Relaxed structures: Fm-3m LaH2(111) on Pmc21 AlGaN2(010) [wurtzite (10-10)]

7 cells of LaH2(111) on 6 of AlGaN2(010), with [12-3] along [001]; the film is strained by +2.9% and −3.8% in the plane and +0.2% along its normal. The learned potential PET-MAD placed the film on the substrate, for up to three pairs of terminations. DFT then relaxed up to 6 Å on each side of the interface, with the rest of the substrate held and the rest of the film rigid, and the same atoms of each slab alone.

The strained slab of Fm-3m LaH2(111) alone (56 H and 28 La atoms), relaxed in r2SCAN+rVV10:
84
Lattice="0 10.1755 0 -9.4244 -5.0877 0 0 0 25.6" pbc="T T F"
H -8.752 -2.024 7.06
H -4.713 -1.297 7.06
H -7.406 1.61 7.06
H -3.367 2.337 7.06
H -6.06 5.244 7.06
H -2.021 5.971 7.06
H -0.674 9.605 7.06
La -8.28 -4.245 7.994
La -6.933 -0.611 7.994
La -2.894 0.116 7.994
La -5.587 3.023 7.994
La -1.548 3.75 7.994
La -4.24 6.657 7.994
La -0.202 7.384 7.994
H -6.453 -2.841 8.702
H -9.146 0.066 8.702
H -5.107 0.793 8.702
H -1.068 1.52 8.702
H -7.799 3.7 8.702
H -3.76 4.427 8.702
H -2.414 8.061 8.702
H -8.258 -4.269 10.322
H -6.911 -0.635 10.322
H -2.872 0.092 10.322
H -5.565 2.999 10.322
H -1.526 3.726 10.322
H -4.218 6.633 10.322
H -0.179 7.36 10.322
La -6.434 -2.86 11.156
La -9.127 0.048 11.156
La -5.088 0.774 11.156
La -1.049 1.501 11.156
La -7.78 3.682 11.156
La -3.741 4.409 11.156
La -2.395 8.043 11.156
H -8.643 -2.185 11.982
H -4.604 -1.459 11.982
H -7.296 1.449 11.982
H -3.257 2.176 11.982
H -5.95 5.083 11.982
H -1.911 5.81 11.982
H -0.565 9.444 11.982
H -6.444 -2.853 13.603
H -9.136 0.055 13.603
H -5.097 0.782 13.603
H -1.058 1.508 13.603
H -7.79 3.689 13.603
H -3.751 4.416 13.603
H -2.405 8.05 13.603
La -8.651 -2.175 14.43
La -4.612 -1.448 14.43
La -7.305 1.459 14.43
La -3.266 2.186 14.43
La -5.959 5.093 14.43
La -1.92 5.82 14.43
La -0.573 9.454 14.43
H -8.177 -4.398 15.288
H -6.83 -0.764 15.288
H -2.791 -0.037 15.288
H -5.484 2.87 15.288
H -1.445 3.597 15.288
H -4.138 6.504 15.288
H -0.098 7.231 15.288
H -8.652 -2.189 16.892
H -4.613 -1.462 16.892
H -7.306 1.445 16.892
H -3.267 2.172 16.892
H -5.96 5.079 16.892
H -1.921 5.806 16.892
H -0.574 9.44 16.892
La -6.82 -0.778 17.629
La -2.781 -0.051 17.629
La -5.474 2.856 17.629
La -1.435 3.583 17.629
La -8.167 5.763 17.629
La -4.128 6.49 17.629
La -0.089 7.217 17.629
H -6.352 -2.995 18.538
H -9.045 -0.088 18.538
H -5.006 0.639 18.538
H -0.967 1.366 18.538
H -7.698 3.546 18.538
H -3.659 4.273 18.538
H -2.313 7.907 18.538
